Relaxed structures from a DFT study of the etch step *Mg + *OH + HBr(g) → *Mg-Br + H2O(g) (HBr turning OH into H2O; once the site has reacted with 1 HBr) on bare MgO(100)

They can include metastable forms, forms that only their symmetry keeps from distorting, and reference structures, such as a clean host or a free molecule. Many lattices were held, and may come from another functional. Learned potentials proposed many of the starting structures, and made any amorphous part.

A slab (1 Br, 1 H, 48 Mg and 48 O atoms), relaxed in r2SCAN+rVV10 with the first 32 atoms held:
98
Lattice="11.8655 0 0 0 11.8655 0 0 0 22.5" pbc="T T F"
O 1.464 1.476 6
O 4.431 1.476 6
O 7.397 1.476 6
O 10.364 1.476 6
Mg 2.948 2.96 6.04
Mg 5.915 2.96 6.04
Mg 8.881 2.96 6.04
Mg 11.847 2.96 6.04
O 1.464 4.442 6
O 4.431 4.442 6
O 7.397 4.442 6
O 10.364 4.442 6
Mg 2.948 5.926 6.04
Mg 5.915 5.926 6.04
Mg 8.881 5.926 6.04
Mg 11.847 5.926 6.04
O 1.464 7.408 6
O 4.431 7.408 6
O 7.397 7.408 6
O 10.364 7.408 6
Mg 2.948 8.892 6.04
Mg 5.915 8.892 6.04
Mg 8.881 8.892 6.04
Mg 11.847 8.892 6.04
O 1.464 10.375 6
O 4.431 10.375 6
O 7.397 10.375 6
O 10.364 10.375 6
Mg 2.948 11.859 6.04
Mg 5.915 11.859 6.04
Mg 8.881 11.859 6.04
Mg 11.847 11.859 6.04
O 2.941 0.008 8.131
O 11.859 0.004 8.144
Mg 1.454 1.466 8.079
Mg 4.434 1.474 8.12
Mg 7.401 1.476 8.111
Mg 10.368 1.465 8.129
O 2.939 2.949 8.129
O 5.91 2.96 8.114
O 8.88 2.963 8.109
O 11.862 2.952 8.131
Mg 1.463 4.445 8.12
Mg 7.399 4.443 8.113
Mg 10.356 4.449 8.108
Mg 4.44 4.452 8.106
O 2.948 5.921 8.114
O 5.915 5.926 8.11
O 8.879 5.926 8.11
O 11.848 5.922 8.112
Mg 1.464 7.413 8.111
Mg 4.433 7.41 8.113
Mg 7.399 7.411 8.111
Mg 10.362 7.411 8.114
O 2.952 8.891 8.109
O 5.915 8.89 8.11
O 8.878 8.888 8.109
O 11.845 8.889 8.111
Mg 1.455 10.379 8.128
Mg 4.438 10.367 8.108
Mg 7.401 10.372 8.114
Mg 10.365 10.376 8.121
O 5.911 11.858 8.113
O 8.878 11.856 8.111
O 4.429 1.476 10.232
O 7.396 1.476 10.221
O 10.363 1.489 10.193
Mg 3.019 3.03 10.185
Mg 5.932 2.958 10.19
Mg 8.872 2.957 10.188
Mg 11.777 3.021 10.199
O 1.465 4.44 10.232
O 7.398 4.442 10.223
O 4.446 4.457 10.223
O 10.352 4.458 10.219
Mg 2.948 5.943 10.19
Mg 5.919 5.931 10.189
Mg 8.879 5.93 10.189
Mg 11.844 5.94 10.19
O 1.465 7.407 10.221
O 4.431 7.409 10.223
O 7.396 7.407 10.224
O 10.364 7.404 10.222
Mg 2.945 8.884 10.188
Mg 5.92 8.889 10.189
Mg 8.876 8.888 10.191
Mg 11.848 8.883 10.195
O 10.334 10.345 10.212
O 1.479 10.374 10.192
O 4.447 10.362 10.219
O 7.394 10.375 10.222
Mg 3.012 11.787 10.199
Mg 5.929 11.855 10.191
Mg 8.873 11.859 10.195
O 1.537 1.549 10.307
Mg 11.755 11.765 10.356
H 1.351 1.359 11.28
Br 0.465 0.471 12.908

A slab (2 Br, 2 H, 48 Mg and 48 O atoms), relaxed in r2SCAN+rVV10 with the first 32 atoms held:
100
Lattice="11.8655 0 0 0 11.8655 0 0 0 22.5" pbc="T T F"
O 1.464 1.476 6
O 4.431 1.476 6
O 7.397 1.476 6
O 10.364 1.476 6
Mg 2.948 2.96 6.04
Mg 5.915 2.96 6.04
Mg 8.881 2.96 6.04
Mg 11.847 2.96 6.04
O 1.464 4.442 6
O 4.431 4.442 6
O 7.397 4.442 6
O 10.364 4.442 6
Mg 2.948 5.926 6.04
Mg 5.915 5.926 6.04
Mg 8.881 5.926 6.04
Mg 11.847 5.926 6.04
O 1.464 7.408 6
O 4.431 7.408 6
O 7.397 7.408 6
O 10.364 7.408 6
Mg 2.948 8.892 6.04
Mg 5.915 8.892 6.04
Mg 8.881 8.892 6.04
Mg 11.847 8.892 6.04
O 1.464 10.375 6
O 4.431 10.375 6
O 7.397 10.375 6
O 10.364 10.375 6
Mg 2.948 11.859 6.04
Mg 5.915 11.859 6.04
Mg 8.881 11.859 6.04
Mg 11.847 11.859 6.04
Mg 1.465 1.476 8.001
Mg 4.427 1.486 8.141
Mg 7.397 1.477 8.111
Mg 10.367 1.464 8.141
O 5.916 2.96 8.11
O 8.89 2.959 8.111
Mg 1.475 4.437 8.14
Mg 7.401 4.445 8.114
Mg 10.359 4.448 8.115
Mg 4.447 4.46 8.109
O 2.949 5.927 8.11
O 5.926 5.937 8.097
O 8.884 5.922 8.108
O 11.847 5.916 8.11
Mg 1.465 7.409 8.111
Mg 4.434 7.411 8.115
Mg 7.398 7.41 8.104
Mg 10.361 7.404 8.114
O 2.949 8.901 8.11
O 5.911 8.895 8.108
O 8.869 8.88 8.097
O 11.845 8.889 8.11
Mg 1.454 10.378 8.14
Mg 4.437 10.37 8.115
Mg 7.393 10.371 8.114
Mg 10.346 10.358 8.108
O 5.905 11.858 8.111
O 8.878 11.857 8.11
O 0.006 0.017 8.166
O 2.915 0.026 8.158
O 0.014 2.924 8.158
O 2.924 2.934 8.166
O 4.411 1.474 10.204
O 7.397 1.475 10.218
O 10.383 1.477 10.204
Mg 5.944 2.973 10.204
Mg 8.87 2.955 10.193
Mg 11.766 3.039 10.25
O 1.461 4.421 10.198
O 7.414 4.443 10.217
O 4.5 4.51 10.163
O 10.352 4.452 10.225
Mg 5.934 5.945 10.185
Mg 8.882 5.926 10.193
Mg 11.851 5.933 10.193
Mg 2.962 5.954 10.205
O 1.464 7.408 10.218
O 4.432 7.425 10.217
O 7.398 7.409 10.217
O 10.363 7.391 10.217
Mg 2.942 8.883 10.193
Mg 5.916 8.892 10.193
Mg 8.862 8.873 10.185
Mg 11.833 8.86 10.205
O 10.294 10.305 10.162
O 1.469 10.395 10.198
O 4.443 10.364 10.226
O 7.381 10.374 10.217
Mg 3.029 11.778 10.249
Mg 8.85 11.843 10.204
Mg 5.922 11.862 10.193
Mg 3.122 3.134 10.341
Mg 11.671 11.681 10.34
O 1.465 1.476 11
H 0.942 0.923 11.77
H 1.99 2.027 11.772
Br 3.004 3.082 12.966
Br 11.792 11.732 12.966

A slab (2 Br, 2 H, 48 Mg and 48 O atoms), relaxed in r2SCAN+rVV10 with the first 32 atoms held:
100
Lattice="11.8655 0 0 0 11.8655 0 0 0 22.5" pbc="T T F"
O 1.464 1.476 6
O 4.431 1.476 6
O 7.397 1.476 6
O 10.364 1.476 6
Mg 2.948 2.96 6.04
Mg 5.915 2.96 6.04
Mg 8.881 2.96 6.04
Mg 11.847 2.96 6.04
O 1.464 4.442 6
O 4.431 4.442 6
O 7.397 4.442 6
O 10.364 4.442 6
Mg 2.948 5.926 6.04
Mg 5.915 5.926 6.04
Mg 8.881 5.926 6.04
Mg 11.847 5.926 6.04
O 1.464 7.408 6
O 4.431 7.408 6
O 7.397 7.408 6
O 10.364 7.408 6
Mg 2.948 8.892 6.04
Mg 5.915 8.892 6.04
Mg 8.881 8.892 6.04
Mg 11.847 8.892 6.04
O 1.464 10.375 6
O 4.431 10.375 6
O 7.397 10.375 6
O 10.364 10.375 6
Mg 2.948 11.859 6.04
Mg 5.915 11.859 6.04
Mg 8.881 11.859 6.04
Mg 11.847 11.859 6.04
O 2.932 0.011 8.15
Mg 1.467 1.46 8.055
Mg 4.432 1.468 8.125
Mg 7.398 1.476 8.109
Mg 10.363 1.468 8.127
O 0.004 2.943 8.139
O 2.926 2.945 8.135
O 5.912 2.964 8.107
O 8.884 2.964 8.109
Mg 1.464 4.445 8.123
Mg 7.398 4.444 8.112
Mg 4.442 4.452 8.107
Mg 10.354 4.451 8.109
O 2.947 5.92 8.114
O 5.915 5.926 8.109
O 8.88 5.925 8.11
O 11.848 5.919 8.114
Mg 1.464 7.415 8.113
Mg 4.433 7.411 8.114
Mg 7.398 7.411 8.109
Mg 10.362 7.411 8.115
O 2.948 8.892 8.112
O 5.917 8.887 8.106
O 8.877 8.885 8.104
O 11.847 8.891 8.111
Mg 1.464 10.382 8.143
Mg 4.435 10.371 8.116
Mg 7.397 10.371 8.112
Mg 10.36 10.371 8.114
O 5.914 11.858 8.108
O 8.879 11.859 8.107
O 11.864 0.013 8.15
O 4.433 1.493 10.19
O 7.396 1.475 10.217
O 10.356 1.492 10.2
Mg 3.028 3.028 10.19
Mg 5.929 2.957 10.186
Mg 8.865 2.955 10.189
Mg 11.769 3.024 10.197
O 1.466 4.431 10.237
O 7.398 4.442 10.222
O 4.445 4.459 10.22
O 10.351 4.458 10.223
Mg 2.951 5.942 10.191
Mg 5.919 5.931 10.189
Mg 8.877 5.932 10.189
Mg 11.844 5.943 10.192
O 1.465 7.405 10.223
O 4.431 7.405 10.223
O 7.398 7.407 10.222
O 10.364 7.405 10.223
Mg 2.949 8.882 10.197
Mg 5.921 8.888 10.188
Mg 8.875 8.89 10.185
Mg 11.844 8.887 10.199
O 4.463 10.345 10.199
O 10.329 10.346 10.184
O 1.466 10.38 10.218
O 7.397 10.375 10.218
Mg 5.927 11.855 10.191
Mg 8.867 11.854 10.188
Mg 3.045 11.767 10.304
Mg 11.75 11.775 10.303
O 1.438 1.534 10.437
H 1.57 1.415 11.4
Br 3.031 0.357 13.027
Br 11.531 11.793 13.079
H 1.288 0.054 13.184

A slab (2 Br, 2 H, 48 Mg and 48 O atoms), relaxed in r2SCAN+rVV10 with the first 32 atoms held:
100
Lattice="11.8655 0 0 0 11.8655 0 0 0 22.5" pbc="T T F"
O 1.464 1.476 6
O 4.431 1.476 6
O 7.397 1.476 6
O 10.364 1.476 6
Mg 2.948 2.96 6.04
Mg 5.915 2.96 6.04
Mg 8.881 2.96 6.04
Mg 11.847 2.96 6.04
O 1.464 4.442 6
O 4.431 4.442 6
O 7.397 4.442 6
O 10.364 4.442 6
Mg 2.948 5.926 6.04
Mg 5.915 5.926 6.04
Mg 8.881 5.926 6.04
Mg 11.847 5.926 6.04
O 1.464 7.408 6
O 4.431 7.408 6
O 7.397 7.408 6
O 10.364 7.408 6
Mg 2.948 8.892 6.04
Mg 5.915 8.892 6.04
Mg 8.881 8.892 6.04
Mg 11.847 8.892 6.04
O 1.464 10.375 6
O 4.431 10.375 6
O 7.397 10.375 6
O 10.364 10.375 6
Mg 2.948 11.859 6.04
Mg 5.915 11.859 6.04
Mg 8.881 11.859 6.04
Mg 11.847 11.859 6.04
O 2.938 0.008 8.129
O 11.859 0.003 8.136
Mg 1.454 1.466 8.087
Mg 4.429 1.475 8.131
Mg 7.41 1.466 8.105
Mg 10.371 1.463 8.127
O 11.863 2.95 8.129
O 5.903 2.973 8.128
O 8.876 2.964 8.106
Mg 1.465 4.438 8.131
Mg 4.429 4.441 8.073
Mg 7.402 4.44 8.118
Mg 10.359 4.447 8.106
O 2.962 5.915 8.129
O 5.906 5.916 8.123
O 8.874 5.926 8.11
O 11.846 5.926 8.106
Mg 1.455 7.42 8.105
Mg 4.43 7.412 8.118
Mg 7.407 7.419 8.102
Mg 10.363 7.413 8.113
O 2.953 8.888 8.107
O 5.915 8.885 8.11
O 8.877 8.888 8.103
O 11.844 8.89 8.106
Mg 1.453 10.382 8.129
Mg 4.437 10.37 8.106
Mg 7.403 10.373 8.112
Mg 10.366 10.378 8.117
O 5.916 11.856 8.105
O 8.879 11.854 8.105
O 2.95 2.96 8.165
O 4.45 1.467 10.191
O 7.414 1.46 10.212
O 10.356 1.494 10.176
Mg 5.99 2.883 10.202
Mg 8.888 2.951 10.19
Mg 11.774 3.02 10.21
O 7.39 4.441 10.227
O 1.458 4.459 10.192
O 10.349 4.458 10.213
Mg 8.894 5.929 10.192
Mg 11.834 5.938 10.189
Mg 2.874 6 10.203
Mg 5.987 5.997 10.179
O 1.451 7.424 10.212
O 4.43 7.4 10.228
O 7.41 7.42 10.216
O 10.363 7.404 10.216
Mg 2.941 8.899 10.191
Mg 5.92 8.903 10.192
Mg 8.881 8.893 10.189
Mg 11.845 8.891 10.198
O 10.332 10.342 10.197
O 1.482 10.37 10.186
O 4.448 10.358 10.213
O 7.394 10.373 10.216
Mg 3.012 11.787 10.208
Mg 5.93 11.843 10.189
Mg 8.882 11.855 10.198
O 1.505 1.51 10.33
Mg 2.948 2.959 10.33
O 4.503 4.513 10.277
Mg 11.75 11.763 10.364
H 1.307 1.33 11.309
H 4.347 4.355 11.271
Br 0.317 0.42 12.88
Br 3.487 3.495 12.871

A slab (2 Br, 2 H, 48 Mg and 48 O atoms), relaxed in r2SCAN+rVV10 with the first 32 atoms held:
100
Lattice="11.8655 0 0 0 11.8655 0 0 0 22.5" pbc="T T F"
O 1.464 1.476 6
O 4.431 1.476 6
O 7.397 1.476 6
O 10.364 1.476 6
Mg 2.948 2.96 6.04
Mg 5.915 2.96 6.04
Mg 8.881 2.96 6.04
Mg 11.847 2.96 6.04
O 1.464 4.442 6
O 4.431 4.442 6
O 7.397 4.442 6
O 10.364 4.442 6
Mg 2.948 5.926 6.04
Mg 5.915 5.926 6.04
Mg 8.881 5.926 6.04
Mg 11.847 5.926 6.04
O 1.464 7.408 6
O 4.431 7.408 6
O 7.397 7.408 6
O 10.364 7.408 6
Mg 2.948 8.892 6.04
Mg 5.915 8.892 6.04
Mg 8.881 8.892 6.04
Mg 11.847 8.892 6.04
O 1.464 10.375 6
O 4.431 10.375 6
O 7.397 10.375 6
O 10.364 10.375 6
Mg 2.948 11.859 6.04
Mg 5.915 11.859 6.04
Mg 8.881 11.859 6.04
Mg 11.847 11.859 6.04
O 2.937 0.005 8.128
O 11.86 0.005 8.144
Mg 1.463 1.475 8.071
Mg 4.431 1.48 8.127
Mg 7.398 1.477 8.111
Mg 10.365 1.47 8.125
O 2.934 2.945 8.146
O 11.859 2.948 8.128
O 5.913 2.959 8.113
O 8.882 2.962 8.11
Mg 1.47 4.441 8.126
Mg 4.433 4.445 8.118
Mg 7.395 4.443 8.114
Mg 10.355 4.453 8.105
O 2.948 5.924 8.113
O 5.916 5.927 8.109
O 8.878 5.927 8.109
O 11.845 5.925 8.11
Mg 1.465 7.41 8.111
Mg 4.433 7.406 8.114
Mg 7.397 7.409 8.11
Mg 10.361 7.41 8.114
O 2.951 8.893 8.11
O 5.916 8.889 8.109
O 8.879 8.89 8.109
O 11.846 8.893 8.113
Mg 1.459 10.375 8.125
Mg 4.442 10.366 8.105
Mg 7.4 10.372 8.114
Mg 10.361 10.373 8.116
O 5.914 11.855 8.11
O 8.882 11.857 8.113
O 4.435 1.46 10.212
O 7.401 1.475 10.221
O 10.373 1.488 10.204
Mg 5.927 2.957 10.195
Mg 8.868 2.96 10.188
Mg 11.775 3.038 10.185
O 1.45 4.445 10.213
O 7.399 4.442 10.223
O 4.453 4.463 10.216
O 10.346 4.459 10.217
Mg 2.947 5.937 10.195
Mg 5.917 5.928 10.189
Mg 8.877 5.93 10.189
Mg 11.845 5.941 10.189
O 1.465 7.411 10.221
O 4.431 7.409 10.223
O 7.397 7.408 10.224
O 10.364 7.408 10.223
Mg 2.948 8.879 10.188
Mg 5.92 8.886 10.189
Mg 8.875 8.887 10.191
Mg 11.849 8.881 10.194
O 1.477 10.384 10.205
O 4.449 10.356 10.217
O 7.397 10.374 10.223
O 10.341 10.352 10.217
Mg 3.028 11.785 10.184
Mg 5.931 11.855 10.189
Mg 8.871 11.859 10.194
O 1.499 1.509 10.318
Mg 3.022 3.033 10.292
Mg 11.763 11.774 10.288
H 1.342 1.353 11.282
Br 0.44 0.46 13.043
H 1.812 1.815 13.22
Br 2.918 2.912 13.151

A slab (2 Br, 48 Mg and 47 O atoms), relaxed in r2SCAN+rVV10 with the first 32 atoms held:
97
Lattice="11.8655 0 0 0 11.8655 0 0 0 22.5" pbc="T T F"
O 1.464 1.476 6
O 4.431 1.476 6
O 7.397 1.476 6
O 10.364 1.476 6
Mg 2.948 2.96 6.04
Mg 5.915 2.96 6.04
Mg 8.881 2.96 6.04
Mg 11.847 2.96 6.04
O 1.464 4.442 6
O 4.431 4.442 6
O 7.397 4.442 6
O 10.364 4.442 6
Mg 2.948 5.926 6.04
Mg 5.915 5.926 6.04
Mg 8.881 5.926 6.04
Mg 11.847 5.926 6.04
O 1.464 7.408 6
O 4.431 7.408 6
O 7.397 7.408 6
O 10.364 7.408 6
Mg 2.948 8.892 6.04
Mg 5.915 8.892 6.04
Mg 8.881 8.892 6.04
Mg 11.847 8.892 6.04
O 1.464 10.375 6
O 4.431 10.375 6
O 7.397 10.375 6
O 10.364 10.375 6
Mg 2.948 11.859 6.04
Mg 5.915 11.859 6.04
Mg 8.881 11.859 6.04
Mg 11.847 11.859 6.04
Mg 1.446 1.489 7.991
Mg 4.438 1.478 8.139
Mg 7.419 1.492 8.124
Mg 10.363 1.502 8.148
O 0.015 2.929 8.146
O 5.9 2.96 8.115
O 8.879 2.958 8.111
Mg 7.417 4.436 8.128
Mg 10.349 4.435 8.116
Mg 4.447 4.458 8.112
O 2.947 5.915 8.12
O 5.91 5.93 8.108
O 8.868 5.94 8.096
O 11.859 5.933 8.1
Mg 1.462 7.403 8.103
Mg 4.438 7.403 8.114
Mg 7.401 7.405 8.107
Mg 10.355 7.399 8.11
O 2.953 8.898 8.113
O 5.915 8.89 8.108
O 8.878 8.892 8.104
O 11.848 8.898 8.11
Mg 1.463 10.37 8.131
Mg 4.453 10.359 8.108
Mg 7.403 10.374 8.113
Mg 10.345 10.364 8.107
O 8.884 11.849 8.109
O 5.905 11.854 8.114
O 0.023 0.006 8.152
O 2.919 0.023 8.171
O 2.919 2.927 8.176
Mg 1.438 4.427 8.159
O 10.34 4.537 10.117
Mg 8.868 0.007 10.199
O 10.408 1.422 10.161
O 4.42 1.474 10.223
O 7.389 1.469 10.218
Mg 5.952 2.966 10.195
Mg 3.065 3.088 10.249
O 4.456 4.475 10.231
O 7.378 4.456 10.213
Mg 2.945 5.947 10.195
Mg 5.929 5.933 10.194
Mg 8.874 5.928 10.199
Mg 11.826 5.947 10.178
O 1.465 7.409 10.217
O 4.429 7.408 10.223
O 7.395 7.414 10.22
O 10.362 7.423 10.212
Mg 2.952 8.858 10.185
Mg 5.932 8.88 10.191
Mg 8.872 8.881 10.189
Mg 11.836 8.858 10.183
O 4.468 10.338 10.229
O 10.336 10.331 10.221
O 1.47 10.381 10.218
O 7.401 10.374 10.219
Mg 3.084 11.727 10.239
Mg 11.714 11.728 10.229
Mg 5.957 11.858 10.191
O 1.458 4.423 10.256
Mg 8.856 2.978 10.406
Mg 11.608 3.101 10.493
Br 1.511 1.431 11.714
Br 9.88 3.079 12.851

A slab (2 Br, 48 Mg and 47 O atoms), relaxed in r2SCAN+rVV10 with the first 32 atoms held:
97
Lattice="11.8655 0 0 0 11.8655 0 0 0 22.5" pbc="T T F"
O 1.464 1.476 6
O 4.431 1.476 6
O 7.397 1.476 6
O 10.364 1.476 6
Mg 2.948 2.96 6.04
Mg 5.915 2.96 6.04
Mg 8.881 2.96 6.04
Mg 11.847 2.96 6.04
O 1.464 4.442 6
O 4.431 4.442 6
O 7.397 4.442 6
O 10.364 4.442 6
Mg 2.948 5.926 6.04
Mg 5.915 5.926 6.04
Mg 8.881 5.926 6.04
Mg 11.847 5.926 6.04
O 1.464 7.408 6
O 4.431 7.408 6
O 7.397 7.408 6
O 10.364 7.408 6
Mg 2.948 8.892 6.04
Mg 5.915 8.892 6.04
Mg 8.881 8.892 6.04
Mg 11.847 8.892 6.04
O 1.464 10.375 6
O 4.431 10.375 6
O 7.397 10.375 6
O 10.364 10.375 6
Mg 2.948 11.859 6.04
Mg 5.915 11.859 6.04
Mg 8.881 11.859 6.04
Mg 11.847 11.859 6.04
Mg 1.462 1.467 7.985
Mg 4.435 1.473 8.133
Mg 7.402 1.473 8.106
Mg 10.366 1.463 8.145
O 5.907 2.961 8.113
O 8.888 2.959 8.115
Mg 1.462 4.452 8.138
Mg 4.447 4.464 8.108
Mg 7.4 4.45 8.113
Mg 10.348 4.466 8.111
O 2.954 5.912 8.109
O 5.916 5.926 8.108
O 8.872 5.92 8.103
O 11.845 5.908 8.111
Mg 1.446 7.429 8.123
Mg 4.43 7.412 8.116
Mg 7.404 7.412 8.11
Mg 10.373 7.425 8.128
O 2.958 8.898 8.11
O 5.916 8.889 8.106
O 8.868 8.885 8.101
O 11.846 8.896 8.101
Mg 10.363 10.34 8.123
Mg 1.447 10.356 8.146
Mg 4.444 10.354 8.109
Mg 7.405 10.363 8.114
O 5.909 11.859 8.112
O 8.879 11.864 8.105
O 0.013 0.031 8.166
O 2.93 0.032 8.154
O 0.013 2.928 8.17
O 2.918 2.929 8.17
O 4.42 1.479 10.221
O 7.397 1.475 10.219
O 10.382 1.477 10.231
Mg 5.946 2.964 10.187
Mg 8.855 2.961 10.191
Mg 3.076 3.093 10.241
Mg 11.717 3.087 10.243
O 1.466 4.421 10.222
O 7.396 4.44 10.22
O 4.467 4.475 10.228
O 10.327 4.468 10.226
Mg 5.926 5.944 10.193
Mg 8.875 5.942 10.193
Mg 2.947 5.964 10.189
Mg 11.84 5.974 10.204
O 1.48 7.387 10.185
O 4.434 7.41 10.219
O 7.392 7.406 10.22
O 10.343 7.384 10.186
Mg 2.924 8.868 10.214
Mg 5.926 8.881 10.193
Mg 8.889 8.878 10.214
O 4.474 10.345 10.223
O 1.503 10.427 10.173
O 7.39 10.373 10.216
O 10.293 10.359 10.164
Mg 3.078 11.721 10.234
Mg 5.947 11.845 10.187
Mg 8.86 11.838 10.187
Mg 11.722 11.676 10.3
Mg 11.833 8.85 10.46
Br 1.478 1.493 11.701
Br 11.862 9.161 12.969
